Relaxed structures from a DFT study of these cases:
- bis(ethylcyclopentadienyl)ruthenium adsorbed on a full inhibitor layer of 2,2,6,6-tetramethyl-3,5-heptanedione (enol) (bound by Hthd → C11H19O2* + ½ H2; 1.3 per nm²) on bare Cu(111)
- the reaction Ru(EtCp)2 → C14H17Ru* + H* (by C-H scission; Ru(EtCp)2 = bis(ethylcyclopentadienyl)ruthenium) at a full inhibitor layer of 2,2,6,6-tetramethyl-3,5-heptanedione (enol) (bound by Hthd → C11H19O2* + ½ H2; 1.3 per nm²) on bare Cu(111)
- bis(ethylcyclopentadienyl)ruthenium adsorbed on a full inhibitor layer of 2,2,6,6-tetramethyl-3,5-heptanedione (enol) (bound by Hthd → C11H19O2* + ½ H2; 1.3 per nm²), less one molecule per cell, on bare Cu(111)
- the reaction Ru(EtCp)2 → C14H17Ru* + H* (by C-H scission; Ru(EtCp)2 = bis(ethylcyclopentadienyl)ruthenium) at a full inhibitor layer of 2,2,6,6-tetramethyl-3,5-heptanedione (enol) (bound by Hthd → C11H19O2* + ½ H2; 1.3 per nm²), less one molecule per cell, on bare Cu(111)

They can include metastable forms and reference structures, such as a clean host or a free molecule. Learned potentials proposed many of the starting structures, and made any amorphous part.

A slab (C25Cu108H37O2Ru), relaxed in r2SCAN+rVV10 with the first 54 atoms held:
173
Lattice="13.0813 0 0 -6.5407 11.3288 0 0 0 27.5" pbc="T T F"
Cu 2.907 0 6
Cu 7.267 0 6
Cu 11.628 0 6
Cu 0.727 1.259 6
Cu 5.087 1.259 6
Cu 9.448 1.259 6
Cu -1.454 2.518 6
Cu 2.907 2.518 6
Cu 7.267 2.518 6
Cu 0.727 3.776 6
Cu 5.087 3.776 6
Cu 9.448 3.776 6
Cu -1.454 5.035 6
Cu 2.907 5.035 6
Cu 7.267 5.035 6
Cu -3.634 6.294 6
Cu 0.727 6.294 6
Cu 5.087 6.294 6
Cu -1.454 7.553 6
Cu 2.907 7.553 6
Cu 7.267 7.553 6
Cu -3.634 8.811 6
Cu 0.727 8.811 6
Cu 5.087 8.811 6
Cu -5.814 10.07 6
Cu -1.453 10.07 6
Cu 2.907 10.07 6
Cu 1.454 0 8.055
Cu 5.814 0 8.055
Cu 10.174 0 8.055
Cu -0.727 1.259 8.055
Cu 3.634 1.259 8.055
Cu 7.994 1.259 8.055
Cu 1.454 2.518 8.055
Cu 5.814 2.518 8.055
Cu 10.174 2.518 8.055
Cu -0.727 3.776 8.055
Cu 3.634 3.776 8.055
Cu 7.994 3.776 8.055
Cu -2.907 5.035 8.055
Cu 1.454 5.035 8.055
Cu 5.814 5.035 8.055
Cu -0.727 6.294 8.055
Cu 3.634 6.294 8.055
Cu 7.994 6.294 8.055
Cu -2.907 7.553 8.055
Cu 1.454 7.553 8.055
Cu 5.814 7.553 8.055
Cu -5.087 8.811 8.055
Cu -0.727 8.811 8.055
Cu 3.634 8.811 8.055
Cu -2.907 10.07 8.055
Cu 1.454 10.07 8.055
Cu 5.814 10.07 8.055
Cu 2.179 1.247 10.091
Cu 6.537 1.257 10.111
Cu 10.891 1.254 10.116
Cu -0.018 2.505 10.118
Cu 4.352 2.501 10.091
Cu 8.716 2.513 10.135
Cu 2.175 3.759 10.094
Cu 6.54 3.766 10.117
Cu 10.884 3.756 10.136
Cu 0 5.019 10.092
Cu 4.351 5.023 10.09
Cu 8.714 5.01 10.13
Cu -2.184 6.277 10.087
Cu 2.173 6.277 10.096
Cu 6.538 6.271 10.115
Cu -0.007 7.531 10.093
Cu 4.349 7.542 10.087
Cu 8.709 7.542 10.086
Cu -2.188 8.795 10.093
Cu 2.168 8.793 10.086
Cu 6.53 8.803 10.089
Cu -4.367 10.061 10.09
Cu -0.01 10.053 10.087
Cu 4.35 10.055 10.086
Cu -2.186 11.313 10.093
Cu 2.177 11.327 10.111
Cu 6.538 11.319 10.088
Cu 0.741 1.228 12.129
Cu 5.056 1.232 12.143
Cu 2.891 2.493 12.14
Cu 0.734 3.766 12.143
Cu 5.03 3.757 12.109
Cu 2.884 5.018 12.138
Cu -1.43 5.051 12.129
Cu -3.619 6.324 12.108
Cu 0.726 6.279 12.146
Cu 5.047 6.288 12.122
Cu -1.452 7.544 12.128
Cu 2.891 7.529 12.139
Cu 7.256 7.562 12.125
Cu -3.646 8.806 12.121
Cu 0.712 8.782 12.123
Cu 5.074 8.777 12.128
Cu 2.892 10.017 12.115
Cu 7.27 10.048 12.133
Cu -1.471 10.051 12.13
Cu -3.641 11.308 12.139
Cu 0.694 11.29 12.122
Cu 5.105 11.266 12.091
Cu 9.407 1.173 12.158
Cu -1.393 2.495 12.187
Cu 7.211 2.461 12.165
Cu 9.481 3.809 12.195
Cu 7.215 5.079 12.174
O 10.2 2.253 13.76
O 7.954 3.898 13.759
H 11.591 0.114 14.218
H 5.613 4.837 14.357
H 0.702 10.317 14.379
H 7.602 6.443 14.52
H -2.489 8.442 14.5
H -0.373 2.263 14.828
C 10.019 2.248 15.038
C 8.095 3.848 15.04
H 3.648 10.834 15.128
C 11.145 0.027 15.218
H -1.034 6.292 15.23
C 5.74 4.584 15.416
H 2.104 8.235 15.356
C 0.852 10.089 15.428
H 5.49 0.734 15.466
C -2.25 8.151 15.515
H 5.398 3.556 15.558
C 7.654 6.206 15.589
C 9.036 3.019 15.66
H 5.284 10.739 15.811
C 10.988 1.404 15.866
C -0.737 2.131 15.852
C 7.194 4.765 15.865
H 8.681 6.369 15.925
C -1.482 7.011 15.903
C 1.592 8.984 15.945
H 5.091 5.249 15.989
H 7 6.906 16.115
H 6.803 1.617 16.21
H -0.809 3.114 16.321
C 6.094 0.796 16.378
H 0 1.538 16.398
C 0.332 10.856 16.517
Ru -0.485 8.828 16.607
H 9.008 2.984 16.734
C -2.662 8.834 16.7
H -3.269 9.726 16.736
H 9.531 0.73 17.341
C 10.518 1.198 17.309
C -1.404 6.986 17.332
H 4.639 2.034 17.403
C 7.282 4.507 17.371
C 1.54 9.061 17.37
C 5.211 1.12 17.574
H 6.997 3.485 17.628
H 0.033 5.449 17.598
H -2.29 4.442 17.683
C 0.765 10.213 17.724
H 4.511 0.304 17.766
H 11.219 0.531 17.815
H 8.283 4.705 17.759
C -2.141 8.114 17.82
H 10.49 2.13 17.875
H 6.592 5.182 17.881
H 2.006 8.376 18.062
C -0.779 5.915 18.164
H 5.804 1.269 18.48
C -1.808 4.858 18.571
H 0.545 10.536 18.73
H -2.279 8.369 18.861
H -1.345 4.04 19.127
H -0.328 6.356 19.057
H -2.588 5.298 19.196

A slab (C25Cu108H37O2Ru), relaxed in r2SCAN+rVV10 with the first 54 atoms held:
173
Lattice="13.0813 0 0 -6.5407 11.3288 0 0 0 27.5" pbc="T T F"
Cu 2.907 0 6
Cu 7.267 0 6
Cu 11.628 0 6
Cu 0.727 1.259 6
Cu 5.087 1.259 6
Cu 9.448 1.259 6
Cu -1.454 2.518 6
Cu 2.907 2.518 6
Cu 7.267 2.518 6
Cu 0.727 3.776 6
Cu 5.087 3.776 6
Cu 9.448 3.776 6
Cu -1.454 5.035 6
Cu 2.907 5.035 6
Cu 7.267 5.035 6
Cu -3.634 6.294 6
Cu 0.727 6.294 6
Cu 5.087 6.294 6
Cu -1.454 7.553 6
Cu 2.907 7.553 6
Cu 7.267 7.553 6
Cu -3.634 8.811 6
Cu 0.727 8.811 6
Cu 5.087 8.811 6
Cu -5.814 10.07 6
Cu -1.453 10.07 6
Cu 2.907 10.07 6
Cu 1.454 0 8.055
Cu 5.814 0 8.055
Cu 10.174 0 8.055
Cu -0.727 1.259 8.055
Cu 3.634 1.259 8.055
Cu 7.994 1.259 8.055
Cu 1.454 2.518 8.055
Cu 5.814 2.518 8.055
Cu 10.174 2.518 8.055
Cu -0.727 3.776 8.055
Cu 3.634 3.776 8.055
Cu 7.994 3.776 8.055
Cu -2.907 5.035 8.055
Cu 1.454 5.035 8.055
Cu 5.814 5.035 8.055
Cu -0.727 6.294 8.055
Cu 3.634 6.294 8.055
Cu 7.994 6.294 8.055
Cu -2.907 7.553 8.055
Cu 1.454 7.553 8.055
Cu 5.814 7.553 8.055
Cu -5.087 8.811 8.055
Cu -0.727 8.811 8.055
Cu 3.634 8.811 8.055
Cu -2.907 10.07 8.055
Cu 1.454 10.07 8.055
Cu 5.814 10.07 8.055
Cu 6.531 1.243 10.086
Cu 2.177 1.25 10.091
Cu 10.895 1.253 10.113
Cu -0.025 2.505 10.118
Cu 4.357 2.502 10.092
Cu 8.721 2.519 10.127
Cu 2.182 3.759 10.089
Cu 6.539 3.774 10.115
Cu 10.877 3.756 10.146
Cu 0.003 5.019 10.091
Cu 4.356 5.024 10.09
Cu 8.717 5.005 10.144
Cu -2.185 6.285 10.089
Cu 2.176 6.278 10.096
Cu 6.545 6.269 10.121
Cu -0.01 7.533 10.112
Cu 4.359 7.541 10.085
Cu 8.706 7.547 10.085
Cu -2.189 8.799 10.1
Cu 2.172 8.796 10.086
Cu 6.53 8.805 10.09
Cu -4.37 10.065 10.091
Cu -0.01 10.057 10.09
Cu 4.349 10.056 10.088
Cu -2.19 11.317 10.092
Cu 2.169 11.316 10.091
Cu 6.536 11.318 10.091
Cu 0.742 1.227 12.127
Cu 5.065 1.235 12.14
Cu 9.407 1.188 12.115
Cu 2.9 2.495 12.139
Cu 7.217 2.457 12.105
Cu 0.75 3.759 12.12
Cu 5.052 3.752 12.124
Cu 2.905 5.014 12.133
Cu -1.426 5.061 12.089
Cu -3.628 6.338 12.086
Cu 0.746 6.279 12.149
Cu 5.058 6.288 12.128
Cu 2.905 7.536 12.116
Cu 7.251 7.566 12.125
Cu -3.654 8.82 12.129
Cu 0.719 8.804 12.116
Cu 5.076 8.79 12.132
Cu 2.896 10.039 12.126
Cu -1.467 10.065 12.129
Cu 7.26 10.056 12.138
Cu -3.641 11.313 12.139
Cu 0.703 11.299 12.14
Cu 5.088 11.279 12.108
Cu -1.398 2.48 12.196
Cu 7.208 5.05 12.205
Cu -1.464 7.564 12.158
Cu 9.443 3.779 12.251
O 10.495 2.79 13.875
O 8.271 4.479 13.911
H 11.633 0.492 14.338
H 5.716 4.785 14.519
H 2.26 8.926 14.49
H -0.098 2.603 14.702
H -1.448 5.191 14.717
H 7.337 6.757 14.66
C -0.945 6.134 14.887
H -2.634 7.614 14.877
H 1.213 5.547 15.026
H 3.339 6.74 15.007
C -1.576 7.417 14.969
C 10.317 2.766 15.143
C 0.466 6.326 15.059
C 8.332 4.295 15.173
C -0.556 8.389 15.214
C 0.711 7.724 15.278
H -0.709 9.454 15.312
H 10.33 0.044 15.449
C 11.321 0.502 15.389
C 2.029 8.412 15.439
C 5.896 4.567 15.576
H 5.774 3.491 15.725
C 7.444 6.541 15.727
C -0.374 2.564 15.761
C 9.292 3.472 15.783
C 3.188 7.492 15.788
C 11.319 1.93 15.948
H 4.117 8.061 15.867
H 5.489 11.212 15.944
C 7.29 5.04 16.013
H 8.422 6.903 16.058
H -0.348 3.581 16.164
H 5.13 5.087 16.158
H 1.925 9.205 16.187
H 0.38 1.966 16.279
H 6.671 7.099 16.261
H 3.009 6.974 16.732
H 9.24 3.384 16.852
Ru -0.593 6.974 16.87
H 1.987 4.748 17.128
C 10.993 1.862 17.44
C 7.44 4.81 17.517
H 10.014 1.411 17.619
H 7.308 3.76 17.785
H 11.742 1.244 17.939
H 11.014 2.846 17.91
H 8.412 5.148 17.884
H 6.671 5.383 18.04
C 2.062 4.592 18.205
H 0.105 3.725 18.427
H 2.592 3.654 18.382
H -2.193 5.027 18.379
C -1.542 5.878 18.509
H -2.96 7.611 18.46
H 2.671 5.399 18.618
C -1.95 7.244 18.553
C -0.123 5.813 18.684
C 0.678 4.559 18.84
C 0.341 7.161 18.832
C -0.782 8.039 18.756
H -0.755 9.114 18.843
H 1.364 7.463 18.998
H 0.777 4.353 19.913

A slab (C11Cu108H19O2), relaxed in r2SCAN+rVV10 with the first 54 atoms held:
140
Lattice="13.0813 0 0 -6.5407 11.3288 0 0 0 25" pbc="T T F"
Cu 2.907 0 6
Cu 7.267 0 6
Cu 11.628 0 6
Cu 0.727 1.259 6
Cu 5.087 1.259 6
Cu 9.448 1.259 6
Cu -1.454 2.518 6
Cu 2.907 2.518 6
Cu 7.267 2.518 6
Cu 0.727 3.776 6
Cu 5.087 3.776 6
Cu 9.448 3.776 6
Cu -1.454 5.035 6
Cu 2.907 5.035 6
Cu 7.267 5.035 6
Cu -3.634 6.294 6
Cu 0.727 6.294 6
Cu 5.087 6.294 6
Cu -1.454 7.553 6
Cu 2.907 7.553 6
Cu 7.267 7.553 6
Cu -3.634 8.811 6
Cu 0.727 8.811 6
Cu 5.087 8.811 6
Cu -5.814 10.07 6
Cu -1.453 10.07 6
Cu 2.907 10.07 6
Cu 1.454 0 8.056
Cu 5.814 0 8.056
Cu 10.174 0 8.056
Cu -0.727 1.259 8.056
Cu 3.634 1.259 8.056
Cu 7.994 1.259 8.056
Cu 1.454 2.518 8.056
Cu 5.814 2.518 8.056
Cu 10.174 2.518 8.056
Cu -0.727 3.776 8.056
Cu 3.634 3.776 8.056
Cu 7.994 3.776 8.056
Cu -2.907 5.035 8.056
Cu 1.454 5.035 8.056
Cu 5.814 5.035 8.056
Cu -0.727 6.294 8.056
Cu 3.634 6.294 8.056
Cu 7.994 6.294 8.056
Cu -2.907 7.553 8.056
Cu 1.454 7.553 8.056
Cu 5.814 7.553 8.056
Cu -5.087 8.811 8.056
Cu -0.727 8.811 8.056
Cu 3.634 8.811 8.056
Cu -2.907 10.07 8.056
Cu 1.454 10.07 8.056
Cu 5.814 10.07 8.056
Cu 2.18 1.244 10.088
Cu 6.54 1.253 10.115
Cu 10.89 1.253 10.116
Cu -0.017 2.505 10.114
Cu 4.356 2.498 10.09
Cu 8.718 2.513 10.135
Cu 2.178 3.76 10.09
Cu 6.541 3.763 10.115
Cu 10.885 3.759 10.132
Cu 0 5.022 10.089
Cu 4.353 5.025 10.087
Cu 8.713 5.013 10.132
Cu -2.186 6.284 10.087
Cu 2.173 6.281 10.094
Cu 6.538 6.272 10.114
Cu -0.009 7.537 10.097
Cu 4.347 7.545 10.088
Cu 8.71 7.546 10.089
Cu -2.19 8.796 10.099
Cu 2.166 8.796 10.09
Cu 6.528 8.802 10.091
Cu -4.369 10.057 10.096
Cu -0.01 10.053 10.09
Cu 4.346 10.056 10.089
Cu -2.187 11.308 10.091
Cu 2.176 11.327 10.115
Cu 6.537 11.317 10.088
Cu 0.743 1.222 12.121
Cu 5.053 1.223 12.132
Cu 2.888 2.492 12.132
Cu 0.739 3.771 12.129
Cu 5.025 3.759 12.098
Cu 2.885 5.023 12.133
Cu -1.429 5.06 12.118
Cu -3.622 6.328 12.116
Cu 0.726 6.285 12.139
Cu 5.047 6.291 12.119
Cu -1.454 7.55 12.144
Cu 2.89 7.534 12.136
Cu 7.257 7.559 12.128
Cu -3.641 8.806 12.141
Cu 0.713 8.787 12.137
Cu 5.073 8.782 12.131
Cu -1.468 10.047 12.138
Cu 2.893 10.024 12.13
Cu 7.267 10.044 12.138
Cu -3.642 11.306 12.138
Cu 0.698 11.278 12.141
Cu 5.103 11.266 12.098
Cu 9.414 1.175 12.163
Cu 7.212 2.446 12.159
Cu -1.388 2.494 12.177
Cu 9.477 3.824 12.191
Cu 7.213 5.08 12.176
O 10.239 2.36 13.741
O 7.848 3.77 13.736
H 11.717 0.28 14.335
H 5.301 4.045 14.305
H -0.317 2.559 14.524
H 6.762 6.065 14.553
C 10.089 2.379 15.022
C 7.927 3.633 15.017
C 11.427 0.321 15.393
H 5.394 2.691 15.445
C 5.471 3.778 15.356
H 3.984 11.047 15.519
C -0.588 2.582 15.584
C 8.971 2.944 15.639
C 6.91 5.814 15.608
C 6.828 4.298 15.843
C 11.217 1.769 15.851
H -0.709 3.626 15.882
H 4.668 4.237 15.936
H 7.877 6.217 15.92
H 5.698 11.197 15.966
H 0.243 2.151 16.146
H 6.124 6.312 16.18
H 8.939 2.892 16.711
C 6.95 4.025 17.343
C 10.934 1.773 17.354
H 10.035 1.204 17.6
H 6.894 2.957 17.567
H 10.827 2.787 17.745
H 7.877 4.424 17.757
H 11.774 1.307 17.871
H 6.122 4.515 17.857
